Relaxed structures from a DFT study of an O vacancy holding one H in amorphous In-Ga-Zn oxide (In:Ga:Zn = 3:1:2)

They can include metastable forms and reference structures, such as a clean host or a free molecule. Learned potentials proposed many of the starting structures, and made any amorphous part.

A periodic cell (Ga12HIn36O95Zn24, charge -1), relaxed in r2SCAN:
168
Lattice="12.9333 0 0 0 12.9333 0 0 0 12.9333" pbc="T T T"
O 4.784 8.495 0.047
O 4.03 11.51 0.043
Ga 0.953 4.851 0.219
O 7.072 6.656 0.194
O 7.914 4.023 0.306
O 7.116 10.575 0.386
O 7.686 0.723 0.702
Zn 3.277 2.616 0.673
In 6.032 4.806 0.75
Zn 11.165 6.607 0.799
O 4.21 5.641 0.902
O 10.297 2.93 1.059
O 12.194 4.97 1.125
O 1.659 6.464 1.186
In 8.913 11.437 1.236
O 10.678 12.57 1.164
O 0.069 0.694 1.258
Zn 8.489 7.619 1.285
In 0.696 8.354 1.251
Ga 12.521 11.838 1.287
Zn 5.887 9.301 1.396
O 1.811 3.778 1.511
O 9.836 9.498 1.694
O 3.194 1.179 2.031
In 3.687 11.971 2.028
O 5.669 12.657 2.149
In 8.817 4.162 2.211
O 9.646 6.109 2.189
In 10.914 1.369 2.359
O 1.71 11.794 2.423
Ga 7.276 0.983 2.542
In 3.085 5.454 2.608
O 7.212 8.396 2.573
O 6.854 4.895 2.848
O 4.774 10.166 2.818
O 12.339 10.726 2.763
O 8.786 2.176 2.946
In 1.285 0.977 3.045
In 0.009 4.217 2.978
Ga 11.123 9.403 2.997
O 8.075 12.159 3.047
O 1.641 8.741 3.271
O 12.575 2.257 3.376
Zn 4.193 1.966 3.494
O 6.1 1.987 3.554
O 4.298 6.892 3.583
O 11.767 7.809 3.723
O 4.081 3.956 3.835
In 6.415 6.807 3.782
In 6.174 11.413 3.849
O 1.426 5.401 4.009
Zn 8.318 9.008 4.094
O 10.579 0.4 4.2
O 11.311 4.699 4.16
In 10.259 6.451 4.245
In 3.679 8.804 4.156
In 1.095 10.761 4.18
O 10.033 9.934 4.415
O 2.521 1.787 4.633
Zn 9.202 2.123 4.847
In 6.238 3.705 4.753
O 8.38 7.161 4.769
In 0.724 7.486 4.826
O 0.577 12.735 4.826
In 9.162 11.922 4.936
O 3.081 10.624 4.993
O 7.497 10.41 5.164
In 2.473 3.832 5.275
O 5.536 8.354 5.354
O 8.058 0.648 5.457
O 5.335 12.416 5.466
O 8.274 3.767 5.605
O 6.204 5.647 5.614
O 0.23 9.618 5.762
In 11.815 0.603 5.887
O 2.58 7.63 5.875
Zn 11.261 9.901 5.887
Zn 1.884 0.627 6.098
O 10.737 2.47 6.127
O 0.649 3.62 6.243
In 11.754 4.449 6.219
In 4.431 6.657 6.215
Ga 4.062 11.406 6.321
O 10.279 5.944 6.448
O 10.627 11.764 6.529
O 5.639 2.68 6.566
In 8.12 5.762 6.593
O 12.866 6.655 6.616
O 3.614 4.791 6.681
In 6.511 0.809 6.765
In 6.743 9.233 6.838
O 2.875 12.39 7.26
O 0.271 0.899 7.448
O 3.004 2.226 7.432
In 9.252 2.856 7.572
Zn 1.577 7.069 7.625
O 4.916 10.288 7.571
O 7.703 7.555 7.69
O 11.062 9.164 7.672
Zn 0.269 9.853 7.726
Zn 1.063 2.663 7.812
Ga 4.45 3.474 7.764
Zn 11.275 7.178 7.778
O 7.806 10.602 8.1
O 8.071 1.311 8.164
O 4.531 7.518 8.153
O 5.382 0.089 8.432
Ga 3.643 0.755 8.431
O 8.497 4.616 8.391
In 9.968 10.825 8.356
O 1.611 8.782 8.735
O 10.955 3.299 8.806
O 5.358 4.755 8.788
O 2.382 5.857 8.913
In 3.613 9.261 8.952
Zn 0.507 12.829 9.131
O 12.813 11.054 9.158
Ga 4.184 6.075 9.258
In 6.123 11.216 9.262
O 12.42 5.908 9.405
O 10.076 6.929 9.405
Ga 8.312 7.402 9.427
Zn 10.33 4.957 9.547
O 0.957 3.33 9.596
O 2.305 0.546 9.695
O 4.231 2.521 9.667
Zn 7.057 4.341 9.679
O 9.933 12.282 9.713
Ga 1.044 5.17 9.953
In 8.331 0.768 10.101
Zn 12.051 2.519 10.127
Zn 2.434 2.469 10.437
O 5.094 9.716 10.366
O 7.403 6.128 10.475
O 7.738 8.761 10.552
O 2.607 10.785 10.624
O 7.14 2.617 10.711
O 12.552 0.764 10.809
Zn 11.605 7.003 10.799
In 0.731 9.874 10.765
O 4.41 6.75 10.921
O 11.876 8.891 10.891
O 7.201 12.052 10.871
Ga 5.37 2.33 11.15
Zn 8.066 10.37 11.439
O 5 0.566 11.503
O 9.744 1.382 11.506
O 10.144 4.783 11.543
In 6.148 7.751 11.502
In 3.072 12.678 11.48
O 1.839 5.315 11.627
In 10.946 12.524 11.554
Zn 3.7 9.805 12.024
O 12.742 3.331 12.053
Zn 8.561 5.768 12.087
O 2.328 1.616 12.191
H 12.27 6.499 12.224
O 9.718 10.892 12.214
O 1.931 8.723 12.382
Zn 0.421 1.511 12.497
O 12.52 11.125 12.507
In 3.137 6.907 12.558
Zn 8.518 2.276 12.675
Ga 11.165 3.893 12.741
O 9.774 7.508 12.712
In 11.019 9.308 12.722
O 4.945 3.174 12.751
In 6.108 12.408 12.864

A periodic cell (Ga12HIn36O95Zn24, charge -1), relaxed in HSE06:
168
Lattice="12.9333 0 0 0 12.9333 0 0 0 12.9333" pbc="T T T"
O 4.818 8.504 0.024
O 4.065 11.524 0.071
Ga 0.967 4.881 0.23
O 7.078 6.613 0.187
O 7.899 3.99 0.308
O 7.113 10.597 0.392
O 7.674 0.719 0.721
Zn 3.267 2.616 0.66
In 6.027 4.786 0.754
Zn 11.207 6.648 0.809
O 4.227 5.661 0.902
O 10.295 2.929 1.052
O 12.209 4.972 1.128
O 1.682 6.471 1.193
In 8.897 11.447 1.232
O 10.627 12.599 1.238
O 0.096 0.629 1.26
Zn 8.489 7.569 1.282
In 0.709 8.349 1.26
Ga 12.391 11.845 1.273
Zn 5.89 9.31 1.404
O 1.822 3.802 1.504
O 9.877 9.542 1.677
O 3.204 1.2 2.03
In 3.731 11.994 2.044
In 8.801 4.159 2.196
O 9.656 6.082 2.186
O 5.69 12.66 2.18
In 10.899 1.399 2.388
Ga 7.273 0.985 2.558
In 3.102 5.468 2.606
O 7.232 8.378 2.562
O 1.818 11.823 2.555
O 12.395 10.721 2.738
O 6.857 4.904 2.837
O 4.802 10.167 2.846
In 1.293 0.952 3.047
O 8.787 2.191 2.951
In 0.038 4.219 2.962
Ga 11.158 9.414 2.981
O 8.076 12.157 3.05
O 12.597 2.263 3.315
O 1.647 8.737 3.29
Zn 4.182 1.999 3.492
O 6.099 2.011 3.548
O 4.317 6.907 3.564
O 4.079 3.979 3.84
In 6.425 6.808 3.78
O 11.76 7.826 3.754
In 6.192 11.409 3.866
O 1.437 5.398 3.997
O 11.343 4.708 4.139
Zn 8.346 9.002 4.082
O 10.575 0.444 4.229
In 10.275 6.443 4.226
In 3.688 8.799 4.159
In 1.121 10.771 4.212
O 10.053 9.96 4.384
O 2.496 1.817 4.629
In 6.247 3.708 4.754
O 8.403 7.15 4.752
In 0.731 7.504 4.834
O 0.555 12.743 4.848
Zn 9.186 2.117 4.867
In 9.173 11.931 4.909
O 3.083 10.57 5.048
O 7.516 10.393 5.157
In 2.463 3.852 5.266
O 5.548 8.33 5.352
O 8.047 0.628 5.455
O 5.346 12.402 5.47
O 8.269 3.764 5.605
O 6.219 5.645 5.601
O 0.234 9.645 5.772
In 11.807 0.597 5.914
O 2.594 7.599 5.864
Zn 11.266 9.909 5.873
Zn 1.879 0.643 6.096
O 10.739 2.478 6.153
In 11.745 4.434 6.178
In 4.443 6.641 6.2
O 0.655 3.676 6.267
Ga 4.07 11.406 6.326
O 10.291 5.926 6.424
O 10.607 11.772 6.512
O 5.636 2.676 6.553
In 8.135 5.758 6.576
O 12.864 6.709 6.618
O 3.622 4.786 6.665
In 6.51 0.816 6.756
In 6.746 9.217 6.817
O 2.89 12.409 7.244
O 3.002 2.23 7.438
O 0.266 0.91 7.454
In 9.26 2.857 7.598
Zn 1.584 7.07 7.619
O 4.925 10.268 7.55
Ga 4.445 3.467 7.746
O 7.708 7.548 7.677
O 11.026 9.185 7.656
Zn 0.279 9.863 7.739
Zn 1.062 2.675 7.81
Zn 11.246 7.194 7.752
O 4.54 7.479 8.137
O 7.772 10.576 8.092
O 8.068 1.318 8.155
In 9.899 10.821 8.294
O 5.383 0.08 8.407
Ga 3.648 0.761 8.431
O 8.495 4.621 8.366
O 1.645 8.797 8.728
O 5.329 4.73 8.801
O 10.916 3.265 8.86
O 2.37 5.854 8.916
In 3.639 9.213 8.904
Zn 0.533 12.827 9.134
O 12.839 11.051 9.178
In 6.097 11.213 9.239
Ga 4.169 6.058 9.257
O 12.404 5.882 9.428
O 10.066 6.936 9.395
Ga 8.298 7.395 9.421
O 0.96 3.329 9.602
Zn 7.054 4.331 9.648
Zn 10.353 4.96 9.553
O 2.329 0.53 9.701
O 4.232 2.497 9.662
O 9.884 12.251 9.662
Ga 1.038 5.165 9.961
In 8.294 0.757 10.086
Zn 12.062 2.526 10.16
O 5.026 9.764 10.327
Zn 2.433 2.449 10.429
O 7.405 6.114 10.467
O 7.691 8.746 10.552
O 7.126 2.608 10.682
O 2.544 10.836 10.74
O 12.539 0.743 10.808
Zn 11.6 7.005 10.801
In 0.725 9.893 10.797
O 7.165 12.047 10.845
O 4.399 6.766 10.907
O 11.903 8.881 10.922
Ga 5.368 2.334 11.145
Zn 8.024 10.37 11.438
O 4.999 0.583 11.538
O 9.705 1.312 11.494
In 6.154 7.697 11.518
In 10.926 12.491 11.454
In 3.08 12.695 11.512
O 10.159 4.788 11.558
O 1.83 5.333 11.63
Zn 3.705 9.822 12.03
O 12.727 3.307 12.06
Zn 8.558 5.731 12.079
O 2.312 1.61 12.19
H 12.291 6.485 12.238
O 9.682 10.917 12.201
O 1.947 8.713 12.416
Zn 0.404 1.485 12.507
O 12.426 11.119 12.506
In 3.147 6.915 12.56
Zn 8.552 2.244 12.701
O 4.93 3.201 12.728
O 9.782 7.518 12.723
In 10.971 9.326 12.697
Ga 11.181 3.914 12.763
In 6.11 12.419 12.872

A periodic cell (Ga12HIn36O95Zn24, charge +1), relaxed in r2SCAN:
168
Lattice="12.9333 0 0 0 12.9333 0 0 0 12.9333" pbc="T T T"
O 7.242 6.717 0.104
O 7.923 3.973 0.285
Ga 1.097 4.848 0.326
O 7.061 10.531 0.33
O 12.179 7.86 0.421
In 6.015 4.775 0.634
O 7.664 0.576 0.651
Zn 3.296 2.512 0.674
O 4.279 5.7 0.938
O 10.296 3.033 1.095
H 2.264 9.912 1.095
O 12.814 0.746 1.24
O 12.348 5.053 1.214
O 1.764 6.518 1.163
In 1.159 8.556 1.188
In 8.798 11.479 1.183
Ga 12.538 11.82 1.311
Zn 8.385 7.612 1.38
O 9.744 9.18 1.412
Zn 5.78 9.324 1.357
O 1.882 3.741 1.597
O 10.661 12.309 1.582
Zn 11.376 6.667 1.694
In 3.51 11.864 1.935
O 3.091 1.078 2.024
O 9.533 6.118 2.128
O 5.535 12.6 2.08
In 10.844 1.354 2.339
O 12.446 10.188 2.295
In 8.636 4.125 2.355
O 1.46 11.841 2.39
Ga 7.17 0.92 2.48
In 3.122 5.448 2.623
O 7.09 8.48 2.59
O 6.656 5.012 2.681
O 8.712 2.025 2.767
Ga 10.963 9.291 2.84
O 4.634 10.143 2.795
In 1.182 0.97 3.038
In 0.087 4.145 3.042
O 7.933 12.109 3.031
O 6.007 2.026 3.373
O 12.498 2.234 3.434
O 1.563 8.652 3.391
Zn 4.108 1.877 3.488
O 11.568 7.642 3.513
O 4.204 6.893 3.685
O 4.02 3.897 3.839
In 6.316 6.866 3.752
In 6.037 11.387 3.822
O 1.443 5.402 4.032
O 11.424 4.828 4.137
Zn 8.212 9.102 4.117
In 0.975 10.685 4.128
In 3.576 8.821 4.216
O 9.962 10.048 4.18
O 10.447 0.608 4.276
In 9.992 6.281 4.258
In 6.159 3.759 4.546
O 2.424 1.736 4.621
O 8.438 4.159 4.596
Zn 9.15 2.285 4.793
O 8.252 7.273 4.765
In 0.626 7.387 4.835
O 0.408 12.649 4.8
In 9.026 12.074 4.876
O 2.969 10.689 4.955
O 7.429 10.492 5.204
In 2.444 3.781 5.295
O 7.964 0.85 5.383
O 5.451 8.399 5.361
O 5.268 12.479 5.419
O 6.131 5.639 5.546
O 0.035 9.556 5.649
Zn 11.097 10.024 5.744
In 11.728 0.689 5.886
O 2.468 7.635 5.925
Zn 1.754 0.552 6.043
O 10.649 2.614 6.243
O 0.594 3.628 6.244
In 11.734 4.545 6.187
In 4.352 6.67 6.178
Ga 3.989 11.476 6.273
O 5.671 2.774 6.433
O 10.149 5.953 6.387
O 10.479 11.832 6.446
In 7.991 5.813 6.535
O 3.514 4.843 6.677
O 12.748 6.627 6.694
In 6.481 0.887 6.751
In 6.654 9.243 6.852
O 2.809 12.44 7.238
O 0.208 0.935 7.415
O 3.011 2.29 7.352
O 10.903 9.265 7.524
O 4.828 10.351 7.53
Zn 1.538 7.056 7.639
Zn 11.052 7.323 7.589
Zn 0.118 9.875 7.594
Ga 4.459 3.529 7.654
O 7.623 7.561 7.705
Zn 1.073 2.671 7.801
In 9.398 2.736 7.885
O 8.186 4.357 7.966
O 4.489 7.561 8.125
O 7.692 10.585 8.132
O 8.111 1.187 8.173
In 9.801 10.89 8.256
O 5.339 0.153 8.379
Ga 3.604 0.826 8.378
O 1.516 8.83 8.597
O 5.348 4.787 8.673
In 3.546 9.301 8.882
O 2.387 5.953 9.001
O 12.758 11.057 9.076
Zn 0.506 12.818 9.074
O 10.832 3.432 9.204
Ga 4.227 6.104 9.228
O 10.102 6.888 9.213
In 6.009 11.271 9.227
Ga 8.361 7.339 9.389
Zn 7.031 4.285 9.516
O 2.268 0.588 9.64
O 4.203 2.547 9.623
O 0.974 3.345 9.588
O 9.878 12.315 9.642
Zn 10.715 5.207 9.817
Ga 1.207 5.122 10.096
O 12.55 5.931 10.087
In 8.243 0.758 10.176
Zn 12.126 2.6 10.275
O 5.116 9.642 10.297
O 7.543 5.979 10.394
Zn 2.447 2.472 10.463
In 0.738 9.712 10.504
O 2.595 10.765 10.468
O 7.099 2.61 10.616
O 7.943 8.647 10.662
O 12.595 0.791 10.774
O 11.78 8.879 10.837
O 7.123 12.017 10.844
O 4.64 6.527 10.939
Ga 5.345 2.314 11.093
O 4.946 0.548 11.443
Zn 11.952 7.07 11.441
Zn 8.037 10.383 11.372
In 10.991 12.534 11.373
In 3.013 12.649 11.39
In 6.202 7.794 11.454
O 9.721 1.315 11.563
O 2.055 5.096 11.733
O 10.437 5.443 11.915
O 1.962 8.458 11.881
Zn 3.631 9.739 11.906
Zn 8.499 5.54 12.047
O 12.701 3.388 12.13
O 2.287 1.574 12.191
O 9.666 11.027 12.19
Zn 0.388 1.538 12.521
In 3.247 6.82 12.459
O 12.481 11.211 12.47
In 11.091 9.572 12.644
O 4.921 3.131 12.718
In 6.001 12.353 12.824
Zn 8.639 2.187 12.869
Ga 11.222 4.11 12.923
O 4.771 8.475 12.897
O 3.942 11.461 12.88

A periodic cell (Ga12HIn36O95Zn24, charge +1), relaxed in HSE06:
168
Lattice="12.9333 0 0 0 12.9333 0 0 0 12.9333" pbc="T T T"
Ga 11.203 4.048 0
O 4.009 11.48 0.017
O 7.218 6.63 0.12
Ga 1.072 4.782 0.277
O 7.034 10.53 0.329
O 7.848 3.873 0.38
O 12.228 7.975 0.506
O 7.672 0.546 0.687
Zn 3.259 2.519 0.688
In 5.971 4.72 0.721
O 4.29 5.759 0.934
H 2.22 9.901 0.892
O 10.301 2.97 1.122
O 1.745 6.515 1.128
O 12.33 5.057 1.172
In 8.768 11.461 1.157
O 12.847 0.645 1.283
In 1.192 8.569 1.268
Ga 12.371 11.8 1.27
Zn 8.378 7.551 1.375
O 9.77 9.148 1.375
Zn 5.756 9.318 1.351
O 10.573 12.368 1.536
O 1.869 3.769 1.603
Zn 11.365 6.674 1.62
O 3.111 1.113 2.049
In 3.588 11.916 1.99
O 9.544 6.087 2.119
O 5.58 12.61 2.138
In 10.852 1.356 2.387
In 8.629 4.099 2.387
O 12.445 10.31 2.385
Ga 7.186 0.912 2.521
O 1.632 11.824 2.519
In 3.1 5.49 2.59
O 7.089 8.453 2.557
O 6.66 5.034 2.709
O 8.724 2.009 2.811
Ga 10.995 9.293 2.792
O 4.666 10.146 2.826
In 0.067 4.164 2.997
O 7.954 12.075 3.033
In 1.208 0.932 3.062
O 6.017 2.068 3.348
O 12.545 2.244 3.373
O 1.581 8.672 3.398
Zn 4.111 1.931 3.498
O 11.59 7.647 3.479
O 4.194 6.916 3.676
O 4.006 3.947 3.803
In 6.307 6.88 3.752
In 6.07 11.379 3.854
O 1.41 5.432 3.989
O 11.405 4.803 4.114
Zn 8.231 9.091 4.071
O 9.979 10.026 4.141
In 10.027 6.306 4.221
In 3.592 8.842 4.229
In 1.013 10.726 4.171
O 10.485 0.599 4.3
In 6.163 3.781 4.528
O 2.419 1.786 4.633
O 8.418 4.138 4.599
O 8.27 7.259 4.724
Zn 9.137 2.272 4.841
In 0.628 7.411 4.829
In 9.056 12.062 4.849
O 0.43 12.681 4.85
O 2.979 10.651 5.043
In 2.396 3.837 5.22
O 7.463 10.461 5.193
O 5.465 8.391 5.35
O 7.966 0.801 5.375
O 5.303 12.47 5.433
O 6.131 5.648 5.535
O 0.039 9.571 5.626
Zn 11.095 10.011 5.715
In 11.732 0.678 5.923
O 2.465 7.631 5.908
Zn 1.785 0.603 6.079
In 4.346 6.669 6.128
In 11.709 4.535 6.157
O 10.64 2.614 6.276
O 0.6 3.714 6.256
O 10.152 5.953 6.335
Ga 4.011 11.505 6.296
O 5.668 2.765 6.378
O 10.481 11.826 6.426
In 8.005 5.822 6.493
O 3.502 4.85 6.598
O 12.734 6.676 6.677
In 6.514 0.912 6.755
In 6.68 9.236 6.824
O 2.863 12.495 7.261
O 0.211 0.994 7.42
O 3.021 2.301 7.396
Ga 4.44 3.539 7.539
O 10.899 9.284 7.503
O 4.857 10.339 7.506
Zn 1.523 7.09 7.62
Zn 11.011 7.334 7.565
Zn 0.136 9.905 7.557
O 7.611 7.551 7.68
Zn 1.091 2.731 7.787
O 8.127 4.362 7.914
In 9.45 2.837 7.962
O 4.475 7.505 8.081
O 7.694 10.573 8.113
O 8.149 1.282 8.169
In 9.784 10.892 8.215
O 5.378 0.172 8.372
Ga 3.637 0.866 8.454
O 1.565 8.898 8.578
O 5.252 4.711 8.685
In 3.589 9.247 8.811
O 2.335 5.934 8.962
O 12.782 11.123 9.001
Zn 0.501 12.896 9.084
O 10.901 3.581 9.197
Ga 4.172 6.069 9.19
O 10.054 6.865 9.157
In 6.017 11.28 9.184
Ga 8.325 7.304 9.376
Zn 6.98 4.263 9.462
O 0.971 3.322 9.6
O 9.83 12.29 9.615
O 2.286 0.536 9.69
O 4.171 2.473 9.694
Zn 10.794 5.355 10.029
In 8.194 0.763 10.145
Ga 1.235 5.076 10.11
O 5.051 9.713 10.23
Zn 12.103 2.632 10.285
O 12.622 5.908 10.404
O 7.466 5.96 10.383
Zn 2.418 2.436 10.507
In 0.74 9.866 10.453
O 7.064 2.615 10.607
O 7.848 8.613 10.641
O 2.556 10.778 10.686
O 12.522 0.801 10.779
O 11.894 8.881 10.795
O 7.096 12.018 10.82
O 4.561 6.578 10.878
Ga 5.329 2.317 11.133
In 10.915 12.52 11.343
Zn 7.963 10.354 11.362
O 4.949 0.559 11.518
O 9.662 1.288 11.533
Zn 12.864 7.358 11.547
In 6.21 7.647 11.478
In 3.027 12.668 11.478
O 2.119 5.003 11.736
O 1.73 8.213 11.752
O 10.253 5.189 11.927
Zn 3.783 9.807 11.871
Zn 8.382 5.374 12.039
O 2.243 1.543 12.237
O 12.719 3.342 12.187
O 9.616 10.971 12.16
In 3.212 6.804 12.434
O 12.358 11.211 12.444
Zn 0.34 1.466 12.54
In 11.034 9.496 12.527
O 4.882 3.148 12.74
O 4.757 8.466 12.849
Zn 8.661 2.139 12.914
In 6.021 12.37 12.852

A periodic cell (Ga12HIn36O95Zn24, charge +1), relaxed in r2SCAN:
168
Lattice="12.9333 0 0 0 12.9333 0 0 0 12.9333" pbc="T T T"
O 4.772 8.455 0.035
In 11.079 9.101 0.041
H 1.056 10.611 0.028
Ga 0.748 4.583 0.058
O 7.016 6.612 0.077
O 3.923 11.455 0.091
O 7.957 3.984 0.433
O 7.174 10.482 0.368
O 7.656 0.563 0.634
Zn 10.743 6.023 0.56
In 6.006 4.769 0.744
Zn 3.297 2.66 0.769
O 4.104 5.386 0.77
O 12.486 5.565 1.058
O 10.785 12.563 1.087
Zn 8.4 7.571 1.219
In 0.651 8.311 1.32
In 8.96 11.402 1.259
O 1.686 3.762 1.443
O 1.979 6.815 1.353
Zn 5.822 9.302 1.392
O 0.021 0.844 1.456
O 10.736 3.313 1.471
Ga 12.761 11.928 1.523
O 9.791 9.485 1.842
O 3.152 1.195 2.125
O 9.47 6.08 2.131
In 3.621 12.013 2.058
O 5.65 12.606 2.135
In 10.969 1.423 2.432
Ga 7.263 0.915 2.496
In 8.72 4.126 2.476
O 7.172 8.435 2.514
O 1.626 11.875 2.509
In 3.055 5.5 2.564
In 12.759 4.285 2.742
O 6.672 5.024 2.745
O 8.817 2.011 2.78
O 4.692 10.188 2.813
O 12.258 10.865 2.938
O 8.073 12.121 3.048
Ga 11.095 9.505 3.141
In 1.284 1.118 3.212
O 6.098 2.014 3.42
O 1.534 8.868 3.352
Zn 4.198 1.941 3.579
O 12.608 2.396 3.598
O 4.231 6.93 3.616
O 3.988 3.959 3.749
O 11.728 7.867 3.715
In 6.354 6.905 3.751
O 1.302 5.429 3.928
In 6.121 11.402 3.862
Zn 8.3 9.109 4.021
O 11.276 4.824 4.052
In 10.157 6.523 4.1
In 3.588 8.86 4.147
O 10.585 0.485 4.27
In 1.057 10.832 4.301
In 6.151 3.799 4.531
O 10.005 10.015 4.551
O 8.349 4.051 4.727
O 8.316 7.27 4.709
O 2.565 1.84 4.768
Zn 9.14 2.223 4.811
In 0.658 7.463 4.78
In 9.141 12.005 4.969
O 0.594 12.817 4.962
In 2.311 3.93 5.146
O 3.053 10.678 5.073
O 7.469 10.464 5.172
O 5.482 8.431 5.339
O 8.054 0.758 5.461
O 5.321 12.471 5.474
O 6.139 5.666 5.553
O 0.145 9.674 5.826
In 11.818 0.731 5.942
O 2.481 7.656 5.868
In 11.755 4.557 6.04
In 4.376 6.72 6.131
Zn 11.206 10.049 6.059
Zn 1.913 0.691 6.233
O 10.679 2.612 6.193
O 10.187 5.969 6.299
O 5.7 2.758 6.399
O 0.634 3.764 6.365
In 8.069 5.753 6.402
Ga 4.064 11.474 6.38
O 3.524 4.858 6.53
O 12.745 6.714 6.628
O 10.581 11.917 6.636
In 6.503 0.867 6.767
In 6.75 9.267 6.819
Zn 10.991 7.337 7.435
O 2.917 12.46 7.375
O 3.054 2.278 7.531
Ga 4.431 3.556 7.479
O 0.23 1.025 7.561
Zn 1.521 7.087 7.573
O 7.661 7.534 7.609
O 4.945 10.329 7.602
Zn 0.46 9.991 7.658
In 9.415 2.763 7.816
O 10.845 9.245 7.798
Zn 1.133 2.768 7.867
O 8.219 4.403 8.004
O 4.498 7.485 8.112
O 7.792 10.66 8.128
O 8.105 1.259 8.207
In 9.871 11.013 8.442
O 5.435 0.149 8.465
Ga 3.692 0.837 8.588
O 1.647 8.786 8.716
O 5.192 4.655 8.756
O 2.297 5.861 8.872
In 3.693 9.244 8.959
O 12.881 11.046 9.128
O 10.813 3.241 9.248
Ga 4.109 6.054 9.214
O 10.012 6.792 9.203
Zn 0.507 12.835 9.162
Ga 8.245 7.322 9.334
In 6.126 11.256 9.305
Zn 6.962 4.287 9.463
O 0.94 3.366 9.692
O 2.246 0.576 9.768
O 4.205 2.414 9.833
O 12.383 5.981 9.841
Zn 10.654 5.022 9.883
O 9.97 12.493 9.863
Ga 1.057 5.219 10.021
In 8.266 0.777 10.173
Zn 12.187 2.399 10.204
Zn 11.428 7.599 10.202
O 7.388 5.994 10.351
O 5.204 9.654 10.384
Zn 2.421 2.487 10.536
O 7.829 8.658 10.547
O 2.751 10.758 10.498
In 0.889 9.777 10.594
O 7.128 2.526 10.787
O 4.347 6.773 10.864
O 7.316 11.968 10.909
O 12.544 0.656 10.995
O 11.947 9.09 11.071
Ga 5.328 2.169 11.243
O 5.021 0.36 11.447
In 6.113 7.77 11.429
Zn 8.194 10.258 11.475
In 3.012 12.635 11.511
O 1.786 5.318 11.704
O 10.18 4.827 11.829
In 10.843 12.648 11.778
O 9.806 1.698 11.858
Zn 8.407 5.624 12.017
Zn 3.699 9.767 12.009
O 12.55 3.22 12.174
O 2.356 1.608 12.285
O 1.886 8.788 12.292
O 9.886 10.791 12.275
Zn 0.48 1.46 12.638
Ga 10.7 3.218 12.57
In 3.138 6.894 12.575
Zn 7.996 2.231 12.676
O 9.78 7.485 12.676
O 0.42 11.325 12.771
O 5.087 2.936 12.9
In 6.069 12.234 12.872
